Relaxed structures from a DFT study of these cases:
- a single W adatom on Si(111), with one CH3 on each top Si atom
- a 2-atom W cluster on Si(111), with one CH3 on each top Si atom
- a 3-atom W cluster on Si(111), with one CH3 on each top Si atom
- a 4-atom W cluster on Si(111), with one CH3 on each top Si atom
- a 5-atom W cluster on Si(111), with one CH3 on each top Si atom
- a 6-atom W cluster on Si(111), with one CH3 on each top Si atom

They can include metastable forms and reference structures, such as a clean host or a free molecule. Learned potentials proposed many of the starting structures, and made any amorphous part.

A slab (C9H36Si54W3, net moment 2 μB), relaxed in r2SCAN+rVV10 with the first 27 atoms held:
102
Lattice="11.531 0 0 -5.7655 9.9861 0 0 0 29.4" pbc="T T F"
H 1.919 1.111 2
H 5.762 1.111 2
H 9.606 1.111 2
H -0.003 4.44 2
H 3.841 4.44 2
H 7.684 4.44 2
H -1.925 7.769 2
H 1.919 7.769 2
H 5.762 7.769 2
Si 1.919 1.111 3.496
Si 5.762 1.111 3.496
Si 9.606 1.111 3.496
Si -0.003 4.44 3.496
Si 3.841 4.44 3.496
Si 7.684 4.44 3.496
Si -1.925 7.769 3.496
Si 1.919 7.769 3.496
Si 5.762 7.769 3.496
Si 3.841 0.002 4.28
Si 7.684 0.002 4.28
Si 11.528 0.002 4.28
Si 1.919 3.33 4.28
Si 5.762 3.33 4.28
Si 9.606 3.33 4.28
Si -0.003 6.659 4.28
Si 3.841 6.659 4.28
Si 7.684 6.659 4.28
Si 3.841 0 6.628
Si 7.686 0.002 6.628
Si 11.529 0.001 6.629
Si -1.923 3.33 6.628
Si 1.917 3.328 6.628
Si 5.763 3.33 6.631
Si -0.004 6.661 6.621
Si 3.842 6.659 6.63
Si 7.682 6.66 6.63
Si -0.003 2.219 7.416
Si 3.84 2.22 7.411
Si 7.686 2.221 7.412
Si 5.762 5.547 7.422
Si -1.924 5.552 7.404
Si 1.914 5.551 7.4
Si -3.846 8.879 7.415
Si -0.001 8.877 7.407
Si 3.842 8.878 7.415
Si 1.904 5.556 9.745
Si -0.003 2.216 9.767
Si 3.839 2.207 9.761
Si 7.688 2.21 9.761
Si -1.917 5.556 9.751
Si 5.763 5.552 9.779
Si -3.847 8.878 9.765
Si -0.002 8.874 9.753
Si 3.843 8.878 9.765
Si 5.765 1.102 10.544
Si 3.82 4.436 10.514
Si 7.699 4.436 10.528
Si 1.917 1.109 10.565
Si 9.608 1.108 10.565
Si -0.006 4.436 10.551
Si -1.923 7.772 10.554
Si 1.92 7.769 10.552
Si 5.763 7.774 10.565
C 5.784 1.075 12.442
C 3.722 4.449 12.433
C 7.774 4.484 12.447
C 1.923 1.121 12.471
C 9.604 1.106 12.47
C -0.021 4.442 12.457
C -1.91 7.789 12.459
C 1.925 7.756 12.458
C 5.773 7.785 12.467
H 5.159 0.268 12.83
H 6.798 0.927 12.819
H -0.634 3.626 12.844
H 3.109 3.616 12.782
H 4.765 4.346 12.818
H 8.804 4.368 12.79
H -0.424 5.38 12.845
H 3.297 5.402 12.761
H 7.381 5.453 12.775
H 1.316 6.939 12.848
H 2.938 7.639 12.848
H -0.896 7.665 12.845
H -2.299 8.734 12.841
H 1.363 0.275 12.871
H 9.027 0.265 12.86
H 10.618 1.024 12.865
H 2.939 1.069 12.868
H 1.464 2.032 12.859
H 5.416 2.013 12.875
H 9.161 2.02 12.873
H 7.159 3.666 12.869
H 0.983 4.318 12.865
H 5.21 6.946 12.886
H -2.525 6.988 12.871
H 6.79 7.709 12.858
H 1.523 8.689 12.857
H 5.337 8.705 12.861
W 4.58 4.486 15
W 6.844 4.433 15.095
W 5.647 2.625 15.717

A slab (C9H36Si54W3), relaxed in r2SCAN+rVV10 with the first 27 atoms held:
102
Lattice="11.531 0 0 -5.7655 9.9861 0 0 0 29.4" pbc="T T F"
H 1.919 1.111 2
H 5.762 1.111 2
H 9.606 1.111 2
H -0.003 4.44 2
H 3.841 4.44 2
H 7.684 4.44 2
H -1.925 7.769 2
H 1.919 7.769 2
H 5.762 7.769 2
Si 1.919 1.111 3.496
Si 5.762 1.111 3.496
Si 9.606 1.111 3.496
Si -0.003 4.44 3.496
Si 3.841 4.44 3.496
Si 7.684 4.44 3.496
Si -1.925 7.769 3.496
Si 1.919 7.769 3.496
Si 5.762 7.769 3.496
Si 3.841 0.002 4.28
Si 7.684 0.002 4.28
Si 11.528 0.002 4.28
Si 1.919 3.33 4.28
Si 5.762 3.33 4.28
Si 9.606 3.33 4.28
Si -0.003 6.659 4.28
Si 3.841 6.659 4.28
Si 7.684 6.659 4.28
Si 3.838 0.009 6.627
Si 7.685 0.002 6.632
Si 1.916 3.33 6.627
Si 5.761 3.329 6.63
Si 9.605 3.331 6.631
Si -0.008 6.663 6.631
Si 3.838 6.656 6.631
Si 7.683 6.658 6.631
Si 5.763 9.985 6.631
Si -0.004 2.218 7.408
Si 3.837 2.227 7.415
Si 7.683 2.222 7.415
Si -1.927 5.55 7.416
Si 1.912 5.548 7.409
Si 5.76 5.546 7.412
Si -3.843 8.879 7.408
Si -0.008 8.886 7.408
Si 3.84 8.875 7.414
Si 0.006 2.222 9.758
Si 3.838 2.227 9.767
Si 7.677 2.227 9.768
Si 1.916 5.533 9.759
Si 5.76 5.544 9.762
Si -1.928 5.551 9.768
Si -3.839 8.883 9.757
Si -0.015 8.887 9.758
Si 3.846 8.873 9.77
Si 9.608 1.115 10.525
Si 1.906 7.76 10.507
Si 5.778 7.763 10.537
Si 1.921 1.11 10.559
Si 5.756 1.12 10.563
Si -0.011 4.434 10.558
Si 3.837 4.446 10.566
Si 7.682 4.444 10.562
Si -1.924 7.769 10.56
C 9.618 1.101 12.439
C 1.812 7.79 12.412
C 5.86 7.753 12.437
C 1.934 1.105 12.464
C 5.707 1.217 12.462
C -0.036 4.373 12.462
C 7.672 4.45 12.469
C 3.781 4.499 12.467
C -1.888 7.773 12.465
H 1.649 8.833 12.742
H 2.555 0.292 12.845
H 10.327 0.334 12.806
H 8.6 0.924 12.829
H 4.702 1.011 12.833
H 5.98 2.222 12.788
H 0.54 3.524 12.834
H -1.059 4.269 12.828
H 2.757 4.382 12.825
H -1.334 6.913 12.845
H 6.497 6.943 12.796
H 0.944 7.252 12.792
H 6.259 8.689 12.833
H 0.932 0.973 12.877
H 2.334 2.041 12.856
H 9.944 2.046 12.873
H 8.205 3.588 12.875
H 4.38 3.704 12.913
H 6.65 4.417 12.853
H 0.383 5.275 12.91
H 8.146 5.351 12.861
H 4.155 5.451 12.852
H 2.7 7.336 12.893
H 4.874 7.592 12.901
H -2.896 7.726 12.881
H -1.408 8.674 12.852
H 6.387 0.529 12.969
W 3.254 9.103 14.302
W 4.593 8.071 15.922
W 2.74 9.237 16.474

A slab (C9H36Si54W3), relaxed in r2SCAN+rVV10 with the first 27 atoms held:
102
Lattice="11.531 0 0 -5.7655 9.9861 0 0 0 29.4" pbc="T T F"
H 1.919 1.111 2
H 5.762 1.111 2
H 9.606 1.111 2
H -0.003 4.44 2
H 3.841 4.44 2
H 7.684 4.44 2
H -1.925 7.769 2
H 1.919 7.769 2
H 5.762 7.769 2
Si 1.919 1.111 3.496
Si 5.762 1.111 3.496
Si 9.606 1.111 3.496
Si -0.003 4.44 3.496
Si 3.841 4.44 3.496
Si 7.684 4.44 3.496
Si -1.925 7.769 3.496
Si 1.919 7.769 3.496
Si 5.762 7.769 3.496
Si 3.841 0.002 4.28
Si 7.684 0.002 4.28
Si 11.528 0.002 4.28
Si 1.919 3.33 4.28
Si 5.762 3.33 4.28
Si 9.606 3.33 4.28
Si -0.003 6.659 4.28
Si 3.841 6.659 4.28
Si 7.684 6.659 4.28
Si 7.684 0.001 6.631
Si 1.927 3.323 6.63
Si 5.774 3.33 6.639
Si 9.607 3.331 6.627
Si -0.004 6.662 6.614
Si 3.84 6.657 6.63
Si 7.678 6.658 6.628
Si -1.92 9.979 6.631
Si 5.76 9.985 6.626
Si -0.001 2.219 7.401
Si 3.855 2.211 7.419
Si 7.694 2.216 7.43
Si 1.909 5.547 7.386
Si 5.76 5.55 7.43
Si -1.923 5.556 7.391
Si -3.849 8.878 7.41
Si 0.002 8.872 7.416
Si 3.839 8.877 7.415
Si -0.004 2.232 9.744
Si -1.929 5.569 9.73
Si 1.872 5.578 9.719
Si 3.834 2.235 9.779
Si 7.722 2.226 9.789
Si 5.74 5.543 9.789
Si -3.853 8.875 9.757
Si -0.013 8.91 9.764
Si 3.835 8.879 9.765
Si 1.903 1.111 10.538
Si -0.024 4.449 10.529
Si 7.691 4.457 10.527
Si -1.927 7.781 10.544
Si 1.907 7.774 10.548
Si 5.836 1.126 10.64
Si 9.637 1.109 10.567
Si 3.779 4.488 10.558
Si 5.754 7.773 10.56
H 7.181 0.56 12.365
C 1.831 1.077 12.447
C -0.065 4.41 12.43
C 3.801 4.376 12.431
C 7.83 4.537 12.435
C 2.021 7.572 12.435
C -1.966 7.771 12.447
C 9.683 1.123 12.477
W 4.57 2.309 12.482
C 5.742 7.826 12.465
C 6.106 0.477 12.574
H 0.062 9.406 12.594
H 2.846 6.897 12.663
H 1.118 0.316 12.767
H 10.702 1.252 12.842
H -0.774 3.658 12.782
H 0.911 4.158 12.845
H -2.68 4.73 12.768
H -0.358 5.374 12.847
H 7.219 5.364 12.834
H -2.748 7.11 12.817
H 1.115 7.116 12.838
H -2.157 8.77 12.843
H 5.388 8.795 12.82
H 9.3 0.19 12.891
H 2.777 0.791 12.942
H 9.075 1.928 12.896
H 1.513 2.03 12.876
H 7.655 3.513 12.922
H 2.825 4.443 12.919
H 4.384 5.213 12.866
H 5.069 7.076 12.883
H -1.019 7.428 12.866
H 6.738 7.667 12.882
H 2.187 8.511 12.961
W 5.897 3.689 13.779
W 5.656 1.439 14.412
H 4.925 3.96 15.184
H 4.809 1.007 15.904

A slab (C9H36Si54W3), relaxed in PBEsol with the first 27 atoms held:
102
Lattice="11.531 0 0 -5.7655 9.9861 0 0 0 29.4" pbc="T T F"
H 1.919 1.111 2
H 5.762 1.111 2
H 9.606 1.111 2
H -0.003 4.44 2
H 3.841 4.44 2
H 7.684 4.44 2
H -1.925 7.769 2
H 1.919 7.769 2
H 5.762 7.769 2
Si 1.919 1.111 3.496
Si 5.762 1.111 3.496
Si 9.606 1.111 3.496
Si -0.003 4.44 3.496
Si 3.841 4.44 3.496
Si 7.684 4.44 3.496
Si -1.925 7.769 3.496
Si 1.919 7.769 3.496
Si 5.762 7.769 3.496
Si 3.841 0.002 4.28
Si 7.684 0.002 4.28
Si 11.528 0.002 4.28
Si 1.919 3.33 4.28
Si 5.762 3.33 4.28
Si 9.606 3.33 4.28
Si -0.003 6.659 4.28
Si 3.841 6.659 4.28
Si 7.684 6.659 4.28
Si 7.685 0.003 6.625
Si 11.528 0.002 6.625
Si 1.916 3.332 6.625
Si 5.764 3.33 6.626
Si 9.606 3.331 6.625
Si -0.004 6.661 6.625
Si 3.842 6.661 6.627
Si 7.686 6.657 6.625
Si -1.925 9.982 6.621
Si -0.004 2.221 7.408
Si 3.839 2.215 7.391
Si 7.685 2.222 7.409
Si -1.923 5.549 7.409
Si 5.763 5.549 7.409
Si 1.919 5.553 7.405
Si -3.847 8.876 7.403
Si -0.002 8.88 7.407
Si 3.84 8.88 7.409
Si 3.84 2.203 9.733
Si -3.845 8.876 9.748
Si -0.005 2.224 9.755
Si 7.688 2.224 9.756
Si -1.924 5.551 9.757
Si 1.906 5.564 9.754
Si 5.778 5.56 9.758
Si 0 8.877 9.754
Si 3.84 8.883 9.755
Si 1.914 1.108 10.537
Si 5.767 1.113 10.54
Si 3.838 4.434 10.474
Si -1.923 7.77 10.544
Si 5.762 7.779 10.546
Si 9.607 1.113 10.55
Si -0.004 4.44 10.552
Si 7.69 4.439 10.557
Si 1.923 7.779 10.555
C 1.907 1.082 12.443
C 5.756 1.127 12.446
C 3.798 4.322 12.401
C -1.92 7.771 12.449
C 5.777 7.778 12.449
C 9.605 1.117 12.454
C 0.012 4.437 12.458
C 7.718 4.451 12.46
C 1.898 7.814 12.458
H 4.432 3.457 12.68
H 2.747 4.172 12.706
H 2.561 0.284 12.828
H 6.394 0.325 12.847
H 0.89 0.9 12.823
H 4.737 0.971 12.837
H 8.584 0.992 12.847
H 6.135 2.084 12.841
H 10.004 2.066 12.845
H 0.597 3.588 12.846
H 8.321 3.615 12.848
H 4.218 5.287 12.812
H 8.16 5.388 12.835
H -1.271 6.971 12.84
H 6.436 6.981 12.833
H -2.935 7.61 12.844
H 0.873 7.662 12.834
H -1.548 8.73 12.841
H 6.142 8.742 12.838
H 2.254 8.788 12.829
H 10.222 0.296 12.854
H 2.252 2.039 12.864
H -1.009 4.347 12.86
H 6.711 4.374 12.907
H 0.456 5.362 12.86
H 2.536 7.038 12.924
H 4.773 7.601 12.873
W 4.102 4.637 14.869
W 5.303 6.302 15.73
W 2.973 6.338 15.816

A slab (C9H36Si54W3), relaxed in rev-vdW-DF2 with the first 27 atoms held:
102
Lattice="11.531 0 0 -5.7655 9.9861 0 0 0 29.4" pbc="T T F"
H 1.919 1.111 2
H 5.762 1.111 2
H 9.606 1.111 2
H -0.003 4.44 2
H 3.841 4.44 2
H 7.684 4.44 2
H -1.925 7.769 2
H 1.919 7.769 2
H 5.762 7.769 2
Si 1.919 1.111 3.496
Si 5.762 1.111 3.496
Si 9.606 1.111 3.496
Si -0.003 4.44 3.496
Si 3.841 4.44 3.496
Si 7.684 4.44 3.496
Si -1.925 7.769 3.496
Si 1.919 7.769 3.496
Si 5.762 7.769 3.496
Si 3.841 0.002 4.28
Si 7.684 0.002 4.28
Si 11.528 0.002 4.28
Si 1.919 3.33 4.28
Si 5.762 3.33 4.28
Si 9.606 3.33 4.28
Si -0.003 6.659 4.28
Si 3.841 6.659 4.28
Si 7.684 6.659 4.28
Si 7.684 0.001 6.636
Si 11.528 0.002 6.637
Si 1.916 3.33 6.636
Si 5.763 3.329 6.637
Si 9.606 3.33 6.637
Si -0.006 6.66 6.636
Si 3.841 6.66 6.637
Si 7.684 6.657 6.637
Si -1.926 9.982 6.633
Si -0.004 2.22 7.431
Si 3.839 2.215 7.417
Si 7.685 2.22 7.43
Si -1.925 5.549 7.432
Si 5.762 5.548 7.428
Si 1.917 5.552 7.423
Si -3.848 8.876 7.429
Si -0.004 8.879 7.43
Si 3.84 8.88 7.428
Si -0.006 2.222 9.789
Si 3.84 2.206 9.771
Si 7.686 2.222 9.788
Si -1.924 5.55 9.79
Si 1.906 5.561 9.78
Si 5.778 5.558 9.787
Si -3.846 8.875 9.785
Si -0.004 8.877 9.788
Si 3.841 8.882 9.784
Si 3.839 4.438 10.517
Si 1.915 1.108 10.58
Si 5.765 1.112 10.581
Si 9.606 1.111 10.589
Si -0.004 4.439 10.59
Si 7.689 4.438 10.592
Si -1.925 7.768 10.588
Si 1.922 7.776 10.585
Si 5.76 7.775 10.584
C 1.908 1.087 12.497
C 5.757 1.122 12.499
C 9.604 1.111 12.504
C 3.791 4.346 12.454
C 0.006 4.442 12.505
C 7.692 4.442 12.505
C -1.925 7.766 12.503
C 1.912 7.789 12.496
C 5.757 7.762 12.496
H 4.413 3.486 12.756
H 2.741 4.202 12.751
H 2.552 0.284 12.884
H 6.38 0.31 12.899
H 10.211 0.284 12.9
H 0.891 0.918 12.879
H 4.738 0.984 12.889
H 8.584 0.997 12.897
H 2.264 2.04 12.914
H 6.152 2.07 12.893
H 10.014 2.052 12.899
H 0.589 3.599 12.903
H 8.311 3.624 12.901
H 6.679 4.325 12.92
H -1.016 4.352 12.904
H 4.201 5.295 12.875
H 0.443 5.368 12.908
H 8.093 5.388 12.897
H 6.381 6.946 12.89
H -1.292 6.958 12.897
H 2.54 6.993 12.929
H -2.942 7.621 12.896
H 0.894 7.647 12.886
H 4.742 7.618 12.899
H -1.542 8.717 12.898
H 2.29 8.747 12.883
H 6.146 8.707 12.9
W 3.987 4.598 15.075
W 5.226 6.179 16.06
W 2.87 6.252 16.125

A slab (C9H36Si54W3), relaxed in PBEsol with the first 27 atoms held:
102
Lattice="11.531 0 0 -5.7655 9.9861 0 0 0 29.4" pbc="T T F"
H 1.919 1.111 2
H 5.762 1.111 2
H 9.606 1.111 2
H -0.003 4.44 2
H 3.841 4.44 2
H 7.684 4.44 2
H -1.925 7.769 2
H 1.919 7.769 2
H 5.762 7.769 2
Si 1.919 1.111 3.496
Si 5.762 1.111 3.496
Si 9.606 1.111 3.496
Si -0.003 4.44 3.496
Si 3.841 4.44 3.496
Si 7.684 4.44 3.496
Si -1.925 7.769 3.496
Si 1.919 7.769 3.496
Si 5.762 7.769 3.496
Si 3.841 0.002 4.28
Si 7.684 0.002 4.28
Si 11.528 0.002 4.28
Si 1.919 3.33 4.28
Si 5.762 3.33 4.28
Si 9.606 3.33 4.28
Si -0.003 6.659 4.28
Si 3.841 6.659 4.28
Si 7.684 6.659 4.28
Si 3.841 0.009 6.621
Si 7.69 0 6.63
Si -1.924 3.331 6.625
Si 1.919 3.331 6.618
Si 5.765 3.328 6.623
Si -0.007 6.664 6.624
Si 3.84 6.66 6.631
Si 7.685 6.657 6.624
Si 5.76 9.979 6.629
Si 0 2.216 7.39
Si 3.839 2.228 7.403
Si 7.688 2.22 7.407
Si -1.924 5.549 7.406
Si 1.912 5.548 7.395
Si 5.762 5.544 7.402
Si -3.84 8.878 7.396
Si -0.004 8.887 7.4
Si 3.839 8.875 7.438
Si 0.016 2.224 9.731
Si 3.841 2.225 9.747
Si 1.919 5.529 9.739
Si 5.764 5.54 9.746
Si -3.836 8.88 9.737
Si -0.012 8.886 9.745
Si 7.681 2.224 9.756
Si -1.925 5.551 9.753
Si 3.852 8.872 9.806
Si 1.927 1.106 10.539
Si 5.757 1.121 10.538
Si 9.623 1.131 10.521
Si -0.008 4.432 10.539
Si 3.84 4.445 10.547
Si 7.688 4.441 10.549
Si 1.899 7.75 10.508
Si -1.92 7.768 10.546
Si 5.795 7.752 10.534
C 1.943 1.087 12.443
C 5.688 1.239 12.429
C 9.705 1.216 12.434
C -0.04 4.332 12.444
C 3.767 4.514 12.446
C 1.724 7.674 12.409
C 5.917 7.706 12.427
C -1.883 7.766 12.45
C 7.691 4.443 12.455
H 5.849 2.284 12.737
H 0.985 6.918 12.707
H 2.614 0.295 12.812
H 4.707 0.923 12.816
H 2.304 2.046 12.846
H 10.178 2.142 12.792
H 0.538 3.463 12.796
H -1.075 4.226 12.805
H 2.759 4.252 12.803
H 8.157 5.361 12.846
H 4 5.527 12.814
H -1.286 6.922 12.826
H 6.58 6.888 12.754
H 1.25 8.611 12.826
H -1.436 8.693 12.843
H 6.314 8.65 12.834
H 10.351 0.397 12.863
H 0.943 0.894 12.861
H 8.679 1.262 12.91
H 8.251 3.584 12.857
H 4.48 3.817 12.912
H 6.666 4.389 12.854
H 0.384 5.222 12.93
H 4.936 7.54 12.92
H -2.897 7.676 12.868
H 6.459 0.643 12.962
H 2.662 7.367 12.954
W 2.945 9.344 13.845
W 4.156 8.553 15.609
W 2.203 9.788 15.895

A slab (C9H36Si54W3), relaxed in rev-vdW-DF2 with the first 27 atoms held:
102
Lattice="11.531 0 0 -5.7655 9.9861 0 0 0 29.4" pbc="T T F"
H 1.919 1.111 2
H 5.762 1.111 2
H 9.606 1.111 2
H -0.003 4.44 2
H 3.841 4.44 2
H 7.684 4.44 2
H -1.925 7.769 2
H 1.919 7.769 2
H 5.762 7.769 2
Si 1.919 1.111 3.496
Si 5.762 1.111 3.496
Si 9.606 1.111 3.496
Si -0.003 4.44 3.496
Si 3.841 4.44 3.496
Si 7.684 4.44 3.496
Si -1.925 7.769 3.496
Si 1.919 7.769 3.496
Si 5.762 7.769 3.496
Si 3.841 0.002 4.28
Si 7.684 0.002 4.28
Si 11.528 0.002 4.28
Si 1.919 3.33 4.28
Si 5.762 3.33 4.28
Si 9.606 3.33 4.28
Si -0.003 6.659 4.28
Si 3.841 6.659 4.28
Si 7.684 6.659 4.28
Si 3.84 0.009 6.633
Si 7.688 0.002 6.638
Si 1.917 3.33 6.632
Si 5.763 3.329 6.635
Si 9.606 3.331 6.637
Si -0.007 6.663 6.637
Si 3.841 6.656 6.639
Si 7.685 6.657 6.637
Si 5.765 9.983 6.637
Si -0.003 2.217 7.422
Si 3.838 2.227 7.429
Si 7.685 2.221 7.43
Si -1.925 5.55 7.433
Si 1.913 5.548 7.422
Si 5.763 5.546 7.429
Si -3.839 8.878 7.424
Si -0.005 8.886 7.423
Si 3.843 8.874 7.436
Si 0.01 2.22 9.777
Si 3.84 2.224 9.786
Si 7.681 2.225 9.788
Si -1.925 5.55 9.791
Si 1.918 5.527 9.778
Si 5.764 5.542 9.786
Si -3.836 8.878 9.777
Si -0.011 8.884 9.778
Si 3.852 8.87 9.799
Si 1.909 7.753 10.534
Si 1.925 1.105 10.586
Si 5.759 1.118 10.585
Si 9.613 1.115 10.556
Si -0.008 4.431 10.586
Si 3.841 4.443 10.592
Si 7.687 4.441 10.593
Si -1.919 7.768 10.59
Si 5.785 7.759 10.574
C 1.927 1.097 12.5
C 9.628 1.12 12.483
C 5.699 1.224 12.491
C -0.031 4.365 12.5
C 7.687 4.443 12.51
C 3.778 4.506 12.502
C 5.869 7.747 12.48
C -1.873 7.779 12.505
C 1.811 7.773 12.45
H 1.581 8.821 12.75
H 5.958 2.242 12.817
H 6.55 6.96 12.836
H 0.972 7.182 12.836
H 2.56 0.286 12.887
H 10.258 0.28 12.85
H 0.915 0.949 12.905
H 4.693 0.999 12.87
H 8.582 1.043 12.855
H 2.314 2.045 12.899
H 10.042 2.043 12.91
H 0.563 3.518 12.871
H 8.231 3.577 12.913
H -1.059 4.247 12.872
H 2.759 4.311 12.865
H 6.662 4.409 12.907
H 8.166 5.352 12.902
H 4.079 5.497 12.874
H -1.281 6.934 12.885
H 2.738 7.388 12.921
H -2.882 7.699 12.932
H -1.416 8.703 12.887
H 6.234 8.705 12.876
H 6.397 0.546 13.008
H 4.445 3.762 12.959
H 0.38 5.278 12.952
H 4.892 7.555 12.952
W 2.993 9.275 14.446
W 4.083 8.428 16.234
W 2.084 9.687 16.443

A slab (C9H36Si54W4), relaxed in r2SCAN+rVV10 with the first 27 atoms held:
103
Lattice="11.531 0 0 -5.7655 9.9861 0 0 0 29.4" pbc="T T F"
H 1.919 1.111 2
H 5.762 1.111 2
H 9.606 1.111 2
H -0.003 4.44 2
H 3.841 4.44 2
H 7.684 4.44 2
H -1.925 7.769 2
H 1.919 7.769 2
H 5.762 7.769 2
Si 1.919 1.111 3.496
Si 5.762 1.111 3.496
Si 9.606 1.111 3.496
Si -0.003 4.44 3.496
Si 3.841 4.44 3.496
Si 7.684 4.44 3.496
Si -1.925 7.769 3.496
Si 1.919 7.769 3.496
Si 5.762 7.769 3.496
Si 3.841 0.002 4.28
Si 7.684 0.002 4.28
Si 11.528 0.002 4.28
Si 1.919 3.33 4.28
Si 5.762 3.33 4.28
Si 9.606 3.33 4.28
Si -0.003 6.659 4.28
Si 3.841 6.659 4.28
Si 7.684 6.659 4.28
Si 3.839 0.004 6.633
Si 7.685 0.001 6.628
Si 11.525 0.004 6.632
Si 1.915 3.332 6.633
Si 5.758 3.332 6.633
Si 9.603 3.332 6.634
Si -0.006 6.658 6.634
Si 3.837 6.662 6.632
Si 7.681 6.661 6.634
Si -0.008 2.223 7.426
Si 3.835 2.224 7.426
Si 7.678 2.22 7.417
Si -1.932 5.553 7.431
Si 1.915 5.552 7.425
Si 5.756 5.553 7.423
Si -3.852 8.883 7.422
Si -0.004 8.882 7.417
Si 3.837 8.882 7.426
Si -0.008 2.226 9.779
Si 3.832 2.228 9.78
Si 7.68 2.214 9.767
Si -1.927 5.55 9.788
Si 1.914 5.554 9.778
Si 5.75 5.559 9.775
Si -3.858 8.889 9.773
Si 0.004 8.886 9.767
Si 3.837 8.884 9.779
Si 7.667 4.435 10.545
Si -1.928 7.785 10.542
Si 1.91 1.119 10.581
Si 5.752 1.117 10.571
Si 9.6 1.118 10.579
Si -0.005 4.443 10.58
Si 3.833 4.447 10.581
Si 1.915 7.772 10.579
Si 5.756 7.777 10.576
C 1.899 1.117 12.487
C 5.742 1.102 12.479
C 9.583 1.125 12.484
C 0.001 4.439 12.481
C 3.833 4.442 12.487
C 7.623 4.377 12.461
C -1.896 7.826 12.46
C 1.918 7.766 12.483
C 5.75 7.792 12.476
H 8.249 3.555 12.817
H 6.591 4.235 12.793
H -1.27 7.007 12.834
H -1.485 8.784 12.79
H 2.477 0.282 12.889
H 6.343 0.279 12.869
H 10.207 0.324 12.883
H 0.883 1.029 12.873
H 4.725 0.994 12.863
H 8.571 0.979 12.866
H 2.327 2.042 12.879
H 6.149 2.032 12.88
H 9.957 2.071 12.881
H 0.603 3.614 12.867
H 4.405 3.597 12.876
H -1.005 4.339 12.897
H 2.817 4.363 12.878
H 8.002 5.324 12.874
H 0.415 5.369 12.877
H 4.277 5.356 12.887
H 2.555 6.968 12.866
H 6.388 7.013 12.904
H 0.916 7.609 12.888
H 4.742 7.641 12.867
H -2.916 7.711 12.854
H 2.295 8.712 12.877
H 6.115 8.748 12.858
W 7.872 4.808 15.325
W -2.14 7.411 15.268
W -1.576 5.351 16.001
W 7.333 6.883 16.032

A slab (C9H36Si54W4), relaxed in r2SCAN+rVV10 with the first 27 atoms held:
103
Lattice="11.531 0 0 -5.7655 9.9861 0 0 0 29.4" pbc="T T F"
H 1.919 1.111 2
H 5.762 1.111 2
H 9.606 1.111 2
H -0.003 4.44 2
H 3.841 4.44 2
H 7.684 4.44 2
H -1.925 7.769 2
H 1.919 7.769 2
H 5.762 7.769 2
Si 1.919 1.111 3.496
Si 5.762 1.111 3.496
Si 9.606 1.111 3.496
Si -0.003 4.44 3.496
Si 3.841 4.44 3.496
Si 7.684 4.44 3.496
Si -1.925 7.769 3.496
Si 1.919 7.769 3.496
Si 5.762 7.769 3.496
Si 3.841 0.002 4.28
Si 7.684 0.002 4.28
Si 11.528 0.002 4.28
Si 1.919 3.33 4.28
Si 5.762 3.33 4.28
Si 9.606 3.33 4.28
Si -0.003 6.659 4.28
Si 3.841 6.659 4.28
Si 7.684 6.659 4.28
Si 7.681 0.003 6.634
Si 11.525 0.003 6.634
Si 1.913 3.33 6.633
Si 5.76 3.329 6.633
Si 9.603 3.331 6.634
Si -3.844 6.662 6.631
Si -0.009 6.663 6.63
Si 3.839 6.662 6.633
Si -1.929 9.983 6.631
Si -0.01 2.222 7.427
Si 3.834 2.217 7.415
Si 7.68 2.222 7.427
Si -1.928 5.551 7.427
Si 1.911 5.555 7.414
Si 5.763 5.553 7.414
Si -3.853 8.879 7.427
Si -0.007 8.881 7.428
Si 3.836 8.882 7.427
Si -0.009 2.224 9.781
Si 3.831 2.204 9.766
Si 7.681 2.226 9.78
Si -1.929 5.556 9.781
Si 1.889 5.57 9.764
Si 5.778 5.566 9.764
Si -3.85 8.882 9.781
Si -0.01 8.885 9.781
Si 3.836 8.886 9.781
Si 3.829 4.45 10.47
Si 1.905 1.113 10.584
Si 5.759 1.118 10.581
Si 9.598 1.117 10.582
Si -0.013 4.441 10.583
Si 7.683 4.443 10.582
Si -1.932 7.774 10.583
Si 1.912 7.782 10.583
Si 5.754 7.778 10.581
C 3.85 4.424 12.396
C 1.889 1.085 12.486
C 5.746 1.111 12.488
C 9.587 1.108 12.487
C 0.001 4.441 12.487
C 7.702 4.441 12.485
C 5.739 7.749 12.486
C -1.944 7.768 12.487
C 1.893 7.776 12.487
H 4.498 3.572 12.677
H 2.824 4.28 12.772
H 4.275 5.378 12.753
H 2.482 0.254 12.872
H 6.317 0.265 12.875
H 10.162 0.267 12.878
H 0.87 0.968 12.86
H 4.729 1.031 12.881
H 8.569 1.026 12.871
H 2.291 2.001 12.928
H 6.188 2.022 12.898
H 10.023 2.026 12.888
H 0.586 3.607 12.883
H 8.314 3.62 12.864
H 6.705 4.325 12.919
H -1.012 4.351 12.885
H 0.431 5.363 12.884
H 8.116 5.372 12.876
H -1.35 6.94 12.88
H 6.316 6.909 12.878
H 2.478 6.953 12.904
H -2.96 7.661 12.87
H 0.874 7.678 12.865
H 4.721 7.662 12.874
H -1.532 8.697 12.886
H 2.307 8.705 12.884
H 6.168 8.666 12.897
W 4.069 4.242 14.845
W 5.109 2.834 16.638
W 2.93 3.773 16.843
W 4.946 5.116 16.948
